Relaxed point defects in AlGeTe (P-3m1)

Each is one defect in a periodic cell, named by the atoms that it adds and removes. Nearby atoms may have rearranged, and its site needn't be the most stable one. Unless it was free, the lattice is the bulk crystal's, which may come from another functional.

Al in place of one Te atom (Al19Ge18Te17, charge -3), loosely relaxed in r2SCAN+rVV10:
54
Lattice="-12.1103 0 0 -6.0551 -10.4878 0 -6.0551 3.4959 11.9319" pbc="T T T"
Ge -14.088 -8.198 0.397
Ge -10.111 -8.188 0.382
Ge -12.125 -4.67 0.415
Ge -8.084 -4.634 0.392
Ge -4.041 -4.631 0.396
Ge -10.067 -1.187 0.421
Ge -2.034 -1.169 0.415
Ge -6.035 -8.15 0.453
Ge -6.065 -1.182 0.515
Al -10.149 -8.147 2.832
Al -16.174 -4.607 2.848
Al -8.115 -4.593 2.843
Al -14.16 -8.164 2.852
Al -18.197 -8.111 2.914
Al -12.144 -4.634 2.864
Al -14.158 -1.13 2.868
Al -10.108 -1.114 2.879
Al -6.086 -1.139 2.946
Te -14.169 -5.804 4.127
Te -10.121 -5.802 4.121
Te -18.213 -5.73 4.138
Te -16.152 -2.299 4.193
Te -12.14 -2.297 4.151
Te -8.128 -2.293 4.214
Te -14.2 1.207 4.152
Te -10.133 1.215 4.215
Te -6.092 1.217 4.194
Al -18.095 -8.272 7.15
Te -12.058 -4.674 7.83
Te -6.038 -1.199 7.849
Te -20.076 -4.754 7.897
Te -16.148 -4.729 7.88
Te -14.121 -1.142 7.879
Te -10.062 -1.102 7.907
Te -16.065 2.262 7.887
Te -8.063 2.293 7.891
Al -18.109 -6.461 8.934
Al -10.031 -5.87 9.047
Al -8.093 -2.398 9.048
Al -12.084 -2.309 9.044
Al -13.627 1.404 8.955
Al -10.525 1.445 8.991
Al -14.096 -5.848 9.052
Al -16.109 -2.387 9.055
Al -6.023 1.171 9.07
Ge -18.15 -5.906 11.42
Ge -14.088 1.198 11.434
Ge -22.194 -5.832 11.519
Ge -14.099 -5.815 11.526
Ge -20.192 -2.347 11.512
Ge -16.152 -2.335 11.516
Ge -12.111 -2.323 11.519
Ge -18.161 1.172 11.531
Ge -10.123 1.206 11.462

Al in place of one Te atom (Al19Ge18Te17, charge +2, atomic moments summing to 0.4 μB), relaxed in r2SCAN+rVV10:
54
Lattice="-12.1103 0 0 -6.0551 -10.4878 0 -6.0551 3.4959 11.9319" pbc="T T T"
Ge -6.074 -8.166 0.377
Ge -14.206 -8.09 0.437
Ge -10.016 -8.078 0.436
Ge -8.024 -4.695 0.358
Ge -4.047 -4.721 0.381
Ge -12.094 -4.642 0.369
Ge -10.132 -1.092 0.353
Ge -6.012 -1.058 0.446
Ge -1.956 -1.106 0.377
Al -18.192 -8.139 2.844
Al -16.184 -4.654 2.849
Al -12.128 -4.63 2.83
Al -8.071 -4.639 2.837
Al -14.135 -1.104 2.847
Al -10.119 -1.104 2.828
Al -14.187 -8.094 2.89
Al -10.074 -8.098 2.895
Al -6.075 -1.1 2.919
Te -12.138 -9.248 4.108
Te -18.192 -5.816 4.127
Te -14.152 -5.756 4.122
Te -10.106 -5.752 4.116
Te -16.165 -2.296 4.067
Te -12.124 -2.291 4.08
Te -8.103 -2.286 4.065
Te -10.132 1.203 4.136
Te -14.135 1.205 4.159
Te -14.184 -8.223 7.717
Te -10.028 -8.205 7.713
Te -16.156 -4.761 7.707
Te -12.098 -4.767 7.688
Te -8.044 -4.733 7.695
Te -14.077 -1.262 7.67
Te -10.069 -1.27 7.68
Te -6.022 -1.219 7.702
Al -14.128 -5.879 8.988
Al -10.067 -5.857 8.987
Al -16.138 -2.409 8.975
Al -12.077 -2.438 8.967
Al -8.032 -2.399 8.971
Al -14.301 0.928 9.049
Al -6.053 1.116 8.966
Al -18.184 -5.701 9.098
Al -9.95 0.926 9.059
Al -12.107 2.262 9.789
Ge -22.212 -5.773 11.439
Ge -14.134 -5.795 11.438
Ge -12.091 -2.361 11.424
Ge -20.156 -2.297 11.435
Ge -16.127 -2.283 11.44
Ge -18.15 1.172 11.429
Ge -14.134 1.189 11.535
Ge -18.165 -5.617 11.567
Ge -10.022 1.143 11.557

Al in place of one Te atom (Al19Ge18Te17, charge -2, atomic moments summing to 0.3 μB), loosely relaxed in r2SCAN+rVV10:
54
Lattice="-12.1103 0 0 -6.0551 -10.4878 0 -6.0551 3.4959 11.9319" pbc="T T T"
Ge -14.109 -8.171 0.422
Ge -10.095 -8.166 0.426
Ge -6.049 -8.145 0.412
Ge -12.115 -4.663 0.428
Ge -8.081 -4.636 0.406
Ge -4.037 -4.636 0.408
Ge -10.076 -1.178 0.416
Ge -6.06 -1.173 0.418
Ge -2.033 -1.162 0.419
Al -18.175 -8.122 2.871
Al -14.153 -8.133 2.874
Al -10.1 -8.133 2.878
Al -16.164 -4.63 2.868
Al -12.127 -4.636 2.884
Al -8.093 -4.624 2.865
Al -14.145 -1.126 2.877
Al -10.111 -1.131 2.872
Al -6.077 -1.15 2.867
Te -18.189 -5.787 4.158
Te -14.149 -5.792 4.162
Te -10.109 -5.791 4.161
Te -16.164 -2.297 4.161
Te -12.133 -2.299 4.161
Te -8.1 -2.295 4.167
Te -14.136 1.207 4.173
Te -10.117 1.2 4.172
Te -6.077 1.193 4.151
Al -12.11 2.246 7.676
Te -14.091 -8.197 7.806
Te -10.109 -8.194 7.808
Te -20.115 -4.695 7.84
Te -16.145 -4.688 7.817
Te -12.078 -4.681 7.836
Te -14.135 -1.219 7.806
Te -10.034 -1.191 7.819
Te -6.04 -1.203 7.829
Al -13.967 1.237 8.93
Al -18.12 -6.14 8.989
Al -14.128 -5.856 9.034
Al -10.032 -5.854 9.04
Al -12.077 -2.306 9.034
Al -10.251 1.276 8.952
Al -16.118 -2.384 9.06
Al -8.076 -2.387 9.062
Al -6.049 1.156 9.065
Ge -14.121 1.177 11.433
Ge -22.191 -5.825 11.514
Ge -18.15 -5.834 11.471
Ge -14.12 -5.818 11.508
Ge -20.182 -2.336 11.524
Ge -16.147 -2.332 11.523
Ge -12.109 -2.31 11.506
Ge -18.166 1.172 11.526
Ge -10.094 1.184 11.451

Ge in place of one Al atom (Al17Ge19Te18, charge -1), loosely relaxed in r2SCAN+rVV10:
54
Lattice="-12.1103 0 0 -6.0551 -10.4878 0 -6.0551 3.4959 11.9319" pbc="T T T"
Ge -10.077 -8.169 0.447
Ge -6.035 -8.173 0.35
Ge -12.105 -4.664 0.418
Ge -4.024 -4.666 0.403
Ge -6.043 -1.168 0.433
Ge -2.011 -1.17 0.406
Ge -14.096 -8.157 0.471
Ge -8.061 -4.67 0.462
Ge -10.071 -1.196 0.471
Ge -7.356 -7.426 2.26
Al -14.226 -8.189 2.937
Al -10.104 -8.124 2.916
Al -16.185 -4.674 2.86
Al -8.095 -4.663 2.93
Al -12.141 -4.628 2.88
Al -14.15 -1.127 2.865
Al -6.088 -1.14 2.899
Al -10.1 -1.041 2.935
Te -16.271 -9.228 4.065
Te -18.169 -5.864 4.111
Te -14.156 -5.794 4.13
Te -16.169 -2.326 4.122
Te -12.136 -2.291 4.125
Te -14.149 1.184 4.13
Te -10.159 -5.782 4.183
Te -8.102 -2.295 4.151
Te -6.099 1.191 4.15
Te -18.14 -8.186 7.779
Te -14.095 -8.204 7.752
Te -10.055 -8.176 7.809
Te -16.146 -4.678 7.769
Te -12.076 -4.694 7.804
Te -8.059 -4.698 7.801
Te -14.117 -1.182 7.775
Te -10.056 -1.192 7.757
Te -6.016 -1.199 7.807
Al -14.132 -5.865 9.011
Al -12.088 -2.329 9.028
Al -10.066 1.142 9.042
Al -18.151 -5.859 9.071
Al -10.072 -5.847 9.106
Al -16.113 -2.359 9.085
Al -8.054 -2.355 9.061
Al -14.095 1.147 9.08
Al -6.03 1.149 9.065
Ge -18.157 -5.829 11.526
Ge -14.13 -5.841 11.458
Ge -20.169 -2.341 11.517
Ge -16.128 -2.336 11.545
Ge -12.095 -2.311 11.477
Ge -18.142 1.171 11.522
Ge -14.106 1.16 11.535
Ge -10.081 1.167 11.504
Ge -22.141 -5.854 11.574

Ge in place of one Al atom (Al17Ge19Te18, charge -3), relaxed in r2SCAN+rVV10:
54
Lattice="-12.1103 0 0 -6.0551 -10.4878 0 -6.0551 3.4959 11.9319" pbc="T T T"
Ge -6.037 -7.965 0.32
Ge -14.126 -8.144 0.44
Ge -12.069 -4.658 0.422
Ge -8.029 -4.671 0.395
Ge -4.004 -4.616 0.368
Ge -6.041 -1.168 0.417
Ge -10.047 -8.151 0.494
Ge -10.064 -1.14 0.452
Ge -1.987 -1.034 0.512
Ge -6.998 -7.929 2.578
Al -8.033 -5.192 2.794
Al -16.211 -4.778 2.817
Al -14.209 -8.261 2.902
Al -12.096 -4.681 2.887
Al -10.006 -1.153 2.929
Al -6.084 -1.202 2.886
Al -9.647 -8.07 2.952
Al -14.171 -1.029 3.022
Te -12.075 -9.299 3.958
Te -8.036 -2.56 3.978
Te -14.138 -5.848 4.068
Te -16.177 -2.46 4.064
Te -12.109 -2.324 4.092
Te -10.138 1.13 4.1
Te -18.061 -6.016 4.19
Te -10.167 -5.816 4.271
Te -14.566 0.855 4.768
Te -14.155 -1.151 7.704
Te -9.99 -1.122 7.716
Te -18.132 -8.167 7.806
Te -14.085 -8.144 7.754
Te -10.121 -8.111 7.831
Te -16.147 -4.662 7.766
Te -8.043 -4.675 7.803
Te -12.086 -4.618 7.76
Te -6.022 -1.135 7.801
Al -12.078 -2.22 8.937
Al -14.107 -5.806 9.023
Al -14.128 1.164 9.049
Al -18.143 -5.836 9.109
Al -10.095 -5.784 9.105
Al -16.122 -2.335 9.056
Al -8.04 -2.326 9.055
Al -10.036 1.185 9.072
Al -6.06 1.196 9.12
Ge -12.055 -2.194 11.344
Ge -22.204 -5.782 11.549
Ge -14.082 -5.736 11.463
Ge -20.145 -2.319 11.51
Ge -16.103 -2.34 11.511
Ge -14.11 1.175 11.502
Ge -10.019 1.242 11.54
Ge -18.139 -5.807 11.565
Ge -18.162 1.212 11.587

Ge in place of one Te atom (Al18Ge19Te17, charge -2), relaxed in r2SCAN+rVV10:
54
Lattice="-12.1103 0 0 -6.0551 -10.4878 0 -6.0551 3.4959 11.9319" pbc="T T T"
Ge -14.102 -8.185 0.402
Ge -10.108 -8.176 0.401
Ge -6.045 -8.154 0.438
Ge -12.119 -4.668 0.42
Ge -8.08 -4.639 0.403
Ge -4.042 -4.637 0.401
Ge -10.071 -1.182 0.412
Ge -6.056 -1.175 0.448
Ge -2.036 -1.171 0.413
Al -14.155 -8.152 2.858
Al -18.191 -8.124 2.899
Al -10.128 -8.145 2.854
Al -16.18 -4.621 2.855
Al -12.141 -4.64 2.872
Al -8.1 -4.618 2.857
Al -14.161 -1.137 2.868
Al -10.109 -1.13 2.869
Al -6.084 -1.141 2.89
Te -18.2 -5.767 4.147
Te -14.17 -5.804 4.132
Te -10.118 -5.801 4.134
Te -12.139 -2.299 4.143
Te -16.171 -2.3 4.166
Te -8.111 -2.298 4.173
Te -14.174 1.197 4.152
Te -10.119 1.2 4.17
Te -6.087 1.201 4.166
Ge -18.132 -8.209 7.549
Te -14.106 -8.187 7.848
Te -20.119 -4.715 7.85
Te -16.127 -4.703 7.845
Te -12.063 -4.682 7.815
Te -14.108 -1.175 7.847
Te -6.032 -1.196 7.836
Te -16.097 2.279 7.847
Te -10.061 -1.155 7.852
Al -18.119 -6.208 8.953
Al -13.811 1.303 8.959
Al -10.351 1.33 8.969
Al -10.043 -5.863 9.051
Al -14.096 -5.847 9.054
Al -16.11 -2.369 9.066
Al -8.076 -2.376 9.062
Al -12.08 -2.331 9.052
Al -6.029 1.162 9.073
Ge -18.154 -5.86 11.437
Ge -14.106 1.181 11.442
Ge -10.102 1.186 11.45
Ge -22.197 -5.828 11.518
Ge -14.113 -5.818 11.522
Ge -20.19 -2.338 11.522
Ge -16.147 -2.332 11.523
Ge -12.111 -2.326 11.519
Ge -18.163 1.171 11.531

Te in place of one Al atom (Al17Ge18Te19, charge +1), loosely relaxed in r2SCAN+rVV10:
54
Lattice="-12.1103 0 0 -6.0551 -10.4878 0 -6.0551 3.4959 11.9319" pbc="T T T"
Ge -14.11 -8.127 0.405
Ge -10.123 -8.12 0.43
Ge -12.129 -4.675 0.432
Ge -8.128 -4.634 0.509
Ge -4.008 -4.62 0.505
Ge -10.07 -1.229 0.477
Ge -6.042 -1.156 0.466
Ge -2.01 -1.19 0.459
Te -18.205 -9.35 2.158
Al -14.125 -8.085 2.859
Al -10.154 -8.11 2.89
Al -12.13 -4.664 2.895
Al -14.225 -1.253 2.933
Al -6.082 -1.172 2.929
Al -16.267 -4.721 2.973
Al -7.999 -4.727 2.98
Al -10.036 -1.245 2.951
Te -10.102 1.189 4.108
Te -18.183 -5.919 4.175
Te -14.149 -5.798 4.173
Te -10.122 -5.807 4.178
Te -16.218 -2.365 4.212
Te -8.053 -2.365 4.22
Te -12.136 -2.331 4.162
Te -14.215 1.129 4.154
Te -6.111 1.19 4.168
Te -18.126 -8.195 7.796
Te -16.138 -4.682 7.762
Te -12.077 -4.681 7.835
Te -8.038 -4.687 7.795
Te -14.111 -1.18 7.767
Te -10.057 -1.166 7.757
Te -6.024 -1.2 7.805
Te -8.029 2.27 7.782
Te -3.989 2.265 7.789
Al -14.143 -5.872 8.985
Al -10.043 -5.884 9.014
Al -12.083 -2.292 9.023
Al -8.064 -2.344 9.048
Al -18.135 -5.858 9.054
Al -16.114 -2.358 9.056
Al -14.076 1.131 9.074
Al -10.063 1.143 9.074
Al -6.018 1.128 9.076
Ge -22.119 -5.884 11.5
Ge -18.158 -5.83 11.515
Ge -14.222 -5.85 11.456
Ge -20.208 -2.3 11.506
Ge -16.152 -2.302 11.515
Ge -12.118 -2.091 11.492
Ge -18.152 1.157 11.54
Ge -14.086 1.172 11.532
Ge -10.093 1.184 11.535
Ge -12.12 -4.528 11.817

Te in place of one Al atom (Al17Ge18Te19, charge -1), relaxed in r2SCAN+rVV10:
54
Lattice="-12.1103 0 0 -6.0551 -10.4878 0 -6.0551 3.4959 11.9319" pbc="T T T"
Ge -6.081 -8.192 0.133
Ge -14.128 -8.142 0.419
Ge -10.11 -8.137 0.38
Ge -12.119 -4.626 0.416
Ge -6.055 -1.145 0.429
Ge -2.039 -1.137 0.428
Ge -8.071 -4.671 0.476
Ge -4.049 -4.672 0.478
Ge -10.083 -1.14 0.452
Te -18.195 -8.919 2.653
Al -10.158 -8.096 2.84
Al -14.117 -8.118 2.89
Al -12.127 -4.562 2.877
Al -6.074 -1.145 2.899
Al -14.133 -1.023 2.887
Al -10.121 -1.016 2.919
Al -16.273 -4.696 2.952
Al -7.963 -4.713 2.952
Te -14.124 -5.764 4.107
Te -10.126 -5.771 4.101
Te -16.151 -2.32 4.078
Te -8.111 -2.329 4.072
Te -12.141 -2.229 4.147
Te -6.057 1.216 4.148
Te -18.162 -5.712 4.347
Te -2.395 1.152 4.323
Te -9.721 1.118 4.407
Te -8.045 -4.652 7.742
Te -16.146 -4.648 7.728
Te -18.141 -8.189 7.798
Te -14.105 -8.194 7.772
Te -10.063 -8.192 7.792
Te -12.087 -4.677 7.77
Te -14.104 -1.178 7.786
Te -10.074 -1.187 7.783
Te -6.038 -1.165 7.795
Al -18.15 -5.826 9.022
Al -14.149 -5.838 8.97
Al -10.043 -5.836 9.001
Al -16.129 -2.334 9.054
Al -12.093 -2.345 9.057
Al -8.059 -2.337 9.063
Al -14.103 1.144 9.093
Al -10.071 1.142 9.079
Al -6.038 1.169 9.08
Ge -22.141 -5.85 11.444
Ge -14.201 -5.848 11.405
Ge -18.175 -5.811 11.486
Ge -20.194 -2.303 11.525
Ge -16.146 -2.293 11.515
Ge -12.114 -2.29 11.512
Ge -18.165 1.216 11.537
Ge -10.097 1.158 11.541
Ge -14.123 1.167 11.552

Te in place of one Al atom (Al17Ge18Te19, charge -3), relaxed in r2SCAN+rVV10:
54
Lattice="-12.1103 0 0 -6.0551 -10.4878 0 -6.0551 3.4959 11.9319" pbc="T T T"
Ge -6.064 -8.056 0.062
Ge -12.125 -4.674 0.413
Ge -6.051 -1.154 0.398
Ge -1.99 -1.138 0.44
Ge -14.159 -8.169 0.465
Ge -10.064 -8.17 0.461
Ge -8.04 -4.652 0.476
Ge -4.126 -4.644 0.473
Ge -10.108 -1.146 0.453
Te -6.097 -7.281 2.504
Al -14.244 -8.289 2.946
Al -9.999 -8.293 2.942
Al -16.508 -5.018 2.938
Al -7.735 -5.043 2.943
Al -12.114 -4.717 2.87
Al -6.062 -1.24 2.867
Al -14.144 -1.098 2.91
Al -10.079 -1.096 2.928
Te -16.117 -2.453 3.937
Te -14.197 -5.879 4.045
Te -8.104 -2.465 3.95
Te -10.05 -5.895 4.066
Te -12.116 -2.368 4.085
Te -6.072 1.117 4.068
Te -14.269 1.012 4.362
Te -9.99 1.037 4.363
Te -18.148 -5.224 5.014
Te -14.091 -8.18 7.745
Te -12.09 -4.677 7.731
Te -10.026 -1.151 7.689
Te -14.176 -1.146 7.683
Te -18.147 -8.163 7.804
Te -10.09 -8.181 7.758
Te -16.11 -4.661 7.801
Te -8.098 -4.648 7.841
Te -6.043 -1.214 7.833
Al -12.106 -2.263 8.874
Al -10.104 -5.857 9.045
Al -14.101 -5.848 9.024
Al -18.152 -5.814 9.076
Al -16.096 -2.342 9.099
Al -8.108 -2.323 9.116
Al -14.128 1.149 9.06
Al -10.056 1.155 9.055
Al -6.042 1.15 9.061
Ge -12.135 -2.191 11.281
Ge -22.186 -5.841 11.473
Ge -18.164 -5.793 11.536
Ge -14.139 -5.834 11.454
Ge -18.156 1.171 11.517
Ge -14.138 1.172 11.52
Ge -10.058 1.179 11.523
Ge -20.247 -2.316 11.575
Ge -16.118 -2.323 11.558

Te in place of one Al atom (Al17Ge18Te19, charge -2, atomic moments summing to 0.6 μB), loosely relaxed in r2SCAN+rVV10:
54
Lattice="-12.1103 0 0 -6.0551 -10.4878 0 -6.0551 3.4959 11.9319" pbc="T T T"
Ge -6.057 -8.088 0.064
Ge -12.124 -4.676 0.412
Ge -10.115 -1.165 0.434
Ge -6.049 -1.162 0.408
Ge -1.989 -1.161 0.436
Ge -14.15 -8.172 0.453
Ge -10.068 -8.18 0.456
Ge -8.022 -4.684 0.469
Ge -4.12 -4.657 0.468
Te -6.067 -7.272 2.514
Al -14.212 -8.263 2.931
Al -10.035 -8.289 2.938
Al -12.115 -4.708 2.871
Al -6.058 -1.237 2.877
Al -14.135 -1.1 2.9
Al -10.124 -1.114 2.899
Al -16.46 -4.968 2.952
Al -7.794 -4.992 2.977
Te -16.105 -2.42 3.966
Te -8.127 -2.414 3.974
Te -14.186 -5.871 4.062
Te -10.07 -5.901 4.085
Te -12.13 -2.37 4.104
Te -6.085 1.105 4.107
Te -10.101 1.109 4.23
Te -14.219 1.06 4.288
Te -18.159 -5.154 4.977
Te -14.095 -8.191 7.747
Te -12.091 -4.695 7.733
Te -14.168 -1.148 7.682
Te -10.022 -1.145 7.689
Te -18.152 -8.169 7.826
Te -10.073 -8.191 7.771
Te -16.107 -4.66 7.822
Te -8.089 -4.656 7.849
Te -6.039 -1.226 7.84
Al -12.1 -2.278 8.858
Al -14.1 -5.863 9.027
Al -10.098 -5.861 9.042
Al -6.037 1.141 9.05
Al -18.148 -5.819 9.084
Al -16.086 -2.334 9.104
Al -8.107 -2.327 9.111
Al -14.122 1.131 9.078
Al -10.056 1.151 9.062
Ge -12.118 -2.216 11.279
Ge -22.171 -5.857 11.475
Ge -14.144 -5.854 11.464
Ge -18.163 -5.806 11.54
Ge -18.162 1.159 11.506
Ge -14.133 1.155 11.547
Ge -10.063 1.168 11.532
Ge -20.242 -2.321 11.574
Ge -16.117 -2.332 11.571

Te in place of one Ge atom (Al18Ge17Te19, charge +2), relaxed in r2SCAN+rVV10:
54
Lattice="-12.1103 0 0 -6.0551 -10.4878 0 -6.0551 3.4959 11.9319" pbc="T T T"
Te -6.021 -8.15 0.378
Ge -14.066 -8.139 0.441
Ge -10.138 -8.11 0.448
Ge -12.142 -4.683 0.416
Ge -3.992 -4.62 0.443
Ge -6.046 -1.163 0.445
Ge -2.003 -1.237 0.447
Ge -8.163 -4.63 0.458
Ge -10.106 -1.27 0.452
Al -14.13 -8.121 2.897
Al -10.147 -8.111 2.904
Al -16.152 -4.617 2.9
Al -12.149 -4.647 2.881
Al -8.138 -4.614 2.914
Al -14.148 -1.177 2.902
Al -10.123 -1.185 2.907
Al -6.078 -1.138 2.901
Al -18.189 -8.123 3.057
Te -18.203 -5.761 4.144
Te -14.178 1.183 4.131
Te -10.099 1.172 4.134
Te -14.162 -5.798 4.168
Te -10.139 -5.788 4.175
Te -16.177 -2.295 4.174
Te -12.141 -2.323 4.172
Te -8.098 -2.291 4.179
Te -6.087 1.195 4.172
Te -10.057 -8.212 7.748
Te -18.135 -8.185 7.779
Te -14.094 -8.2 7.753
Te -16.119 -4.686 7.761
Te -8.029 -4.696 7.759
Te -14.11 -1.185 7.753
Te -10.058 -1.181 7.757
Te -6.033 -1.206 7.754
Te -12.07 -4.685 7.853
Al -14.122 -5.872 8.993
Al -10.026 -5.887 8.988
Al -18.13 -5.85 9.037
Al -8.053 -2.358 9.019
Al -16.128 -2.349 9.019
Al -12.088 -2.308 8.996
Al -14.099 1.14 9.032
Al -10.062 1.148 9.033
Al -6.027 1.125 9.015
Ge -21.955 -6.001 11.458
Ge -14.334 -5.95 11.466
Ge -18.142 -5.841 11.5
Ge -20.198 -2.336 11.475
Ge -16.176 -2.316 11.475
Ge -12.136 -2.041 11.463
Ge -18.17 1.129 11.472
Ge -14.096 1.181 11.497
Ge -10.097 1.19 11.496

Te in place of one Ge atom (Al18Ge17Te19, charge -2), loosely relaxed in r2SCAN+rVV10:
54
Lattice="-12.1103 0 0 -6.0551 -10.4878 0 -6.0551 3.4959 11.9319" pbc="T T T"
Te -6.075 -8.285 0.052
Ge -12.089 -4.654 0.385
Ge -10.031 -1.24 0.447
Ge -6.025 -1.18 0.447
Ge -2.028 -1.216 0.39
Ge -10.012 -8.16 0.502
Ge -14.071 -8.132 0.524
Ge -8.082 -4.729 0.479
Ge -3.985 -4.74 0.48
Al -7.573 -7.408 2.081
Al -12.155 -4.631 2.846
Al -14.173 -1.105 2.833
Al -10.233 -8.213 2.938
Al -16.21 -4.713 2.924
Al -8.098 -4.692 2.922
Al -6.128 -1.188 2.907
Al -10.101 -1.06 2.912
Al -14.286 -8.174 2.969
Te -16.348 -9.245 4.021
Te -18.209 -5.938 4.05
Te -8.134 -9.288 4.074
Te -10.183 -5.823 4.131
Te -16.174 -2.328 4.109
Te -12.155 -2.294 4.092
Te -14.142 -5.79 4.171
Te -8.142 -2.334 4.171
Te -6.199 1.132 4.196
Te -9.969 -8.186 7.75
Te -13.982 -8.142 7.7
Te -15.979 -4.626 7.69
Te -18.044 -8.169 7.773
Te -19.896 -4.707 7.821
Te -11.849 -4.613 7.807
Te -18.051 -1.179 7.807
Te -14.031 -1.154 7.783
Te -9.94 -1.049 7.818
Al -13.932 -5.776 9
Al -9.819 -5.848 9.002
Al -7.99 -2.364 9.033
Al -11.951 -2.246 8.989
Al -5.965 1.181 9.026
Al -16.039 -2.362 9.057
Al -14.008 1.192 9.065
Al -17.759 -5.944 9.2
Al -9.946 1.391 9.16
Ge -15.195 -6.458 10.942
Ge -12.052 -2.197 11.449
Ge -21.884 -5.947 11.458
Ge -20.145 -2.352 11.497
Ge -16.135 -2.367 11.519
Ge -14.058 1.126 11.517
Ge -18.133 1.184 11.484
Ge -18.165 -5.805 11.607
Ge -10.077 1.057 11.579

Te in place of one Ge atom (Al18Ge17Te19, charge -4), loosely relaxed in r2SCAN+rVV10:
54
Lattice="-12.1103 0 0 -6.0551 -10.4878 0 -6.0551 3.4959 11.9319" pbc="T T T"
Ge -14.357 -8.113 0.346
Ge -7.869 -4.842 0.279
Ge -12.02 -4.619 0.339
Ge -2.204 -1.266 0.338
Ge -6.151 -1.232 0.34
Ge -10.127 -0.928 0.268
Ge -10.326 -8.267 0.365
Ge -4.091 -4.846 0.357
Te -7.141 -8.633 1.485
Al -8.004 -4.698 2.748
Al -10.095 -1.077 2.738
Al -14.041 -0.672 2.725
Al -9.648 -8.277 2.752
Al -14.113 -8.114 2.79
Al -16.11 -4.629 2.8
Al -12.038 -4.609 2.783
Al -6.078 -1.161 2.785
Al -18.301 -8.186 3.769
Te -12.035 -9.277 3.945
Te -3.98 -2.236 3.944
Te -10.022 -5.882 3.992
Te -8.11 -2.327 4.036
Te -12.154 -2.204 3.967
Te -14.064 -5.767 4.069
Te -18.121 -5.611 4.311
Te -9.941 1.146 4.28
Te -14.328 1.041 4.861
Te -13.998 -8.139 7.631
Te -16.022 -4.588 7.612
Te -11.889 -4.559 7.647
Te -18.107 -8.168 7.771
Te -9.951 -1.067 7.804
Te -5.923 -1.118 7.798
Te -10.031 -8.052 7.891
Te -19.954 -4.675 7.865
Te -13.987 -1.19 7.864
Al -13.943 -5.736 8.866
Al -7.972 -2.313 9.022
Al -16.041 -2.359 9.056
Al -11.909 -2.304 9.15
Al -14.078 1.171 9.092
Al -6.013 1.231 9.06
Al -9.967 1.408 9.114
Al -17.73 -5.945 9.179
Al -9.946 -5.685 9.168
Ge -15.221 -6.434 10.812
Ge -18.44 -5.837 11.516
Ge -16.078 -2.419 11.511
Ge -20.113 -2.288 11.487
Ge -10.209 0.962 11.506
Ge -14.233 1.085 11.533
Ge -18.195 1.26 11.514
Ge -22.645 -5.419 11.559
Ge -11.944 -2.894 11.554

Te in place of one Ge atom (Al18Ge17Te19, charge +1, atomic moments summing to 0.5 μB), loosely relaxed in r2SCAN+rVV10:
54
Lattice="-12.1103 0 0 -6.0551 -10.4878 0 -6.0551 3.4959 11.9319" pbc="T T T"
Te -6.016 -8.148 0.348
Ge -10.16 -8.142 0.438
Ge -12.13 -4.673 0.4
Ge -8.138 -4.633 0.448
Ge -10.097 -1.244 0.443
Ge -6.043 -1.16 0.427
Ge -2.037 -1.238 0.439
Ge -14.054 -8.143 0.451
Ge -3.988 -4.61 0.454
Al -14.123 -8.132 2.903
Al -10.133 -8.121 2.887
Al -16.15 -4.608 2.907
Al -12.142 -4.644 2.863
Al -8.118 -4.619 2.902
Al -14.143 -1.168 2.889
Al -10.115 -1.172 2.897
Al -6.076 -1.136 2.885
Al -18.139 -8.092 2.997
Te -14.137 1.202 4.101
Te -18.191 -5.754 4.162
Te -14.15 -5.798 4.161
Te -10.132 -5.79 4.154
Te -16.172 -2.276 4.173
Te -12.133 -2.321 4.161
Te -8.095 -2.295 4.169
Te -10.092 1.174 4.15
Te -6.065 1.189 4.174
Te -14.099 -8.219 7.717
Te -16.143 -4.675 7.724
Te -18.139 -8.189 7.783
Te -10.063 -8.21 7.764
Te -8.046 -4.692 7.761
Te -14.115 -1.186 7.768
Te -10.07 -1.194 7.767
Te -6.031 -1.202 7.784
Te -12.104 -4.7 7.92
Al -14.208 -5.916 9.006
Al -10.024 -5.886 9.022
Al -18.129 -5.845 9.032
Al -16.125 -2.366 9.034
Al -8.06 -2.361 9.034
Al -12.094 -2.304 9.031
Al -14.103 1.141 9.046
Al -10.055 1.15 9.035
Al -6.043 1.14 9.028
Ge -14.428 -6.003 11.435
Ge -21.923 -5.974 11.474
Ge -18.154 -5.832 11.49
Ge -20.193 -2.335 11.492
Ge -16.163 -2.336 11.492
Ge -12.097 -2.03 11.481
Ge -18.179 1.155 11.485
Ge -14.106 1.176 11.509
Ge -10.092 1.175 11.493
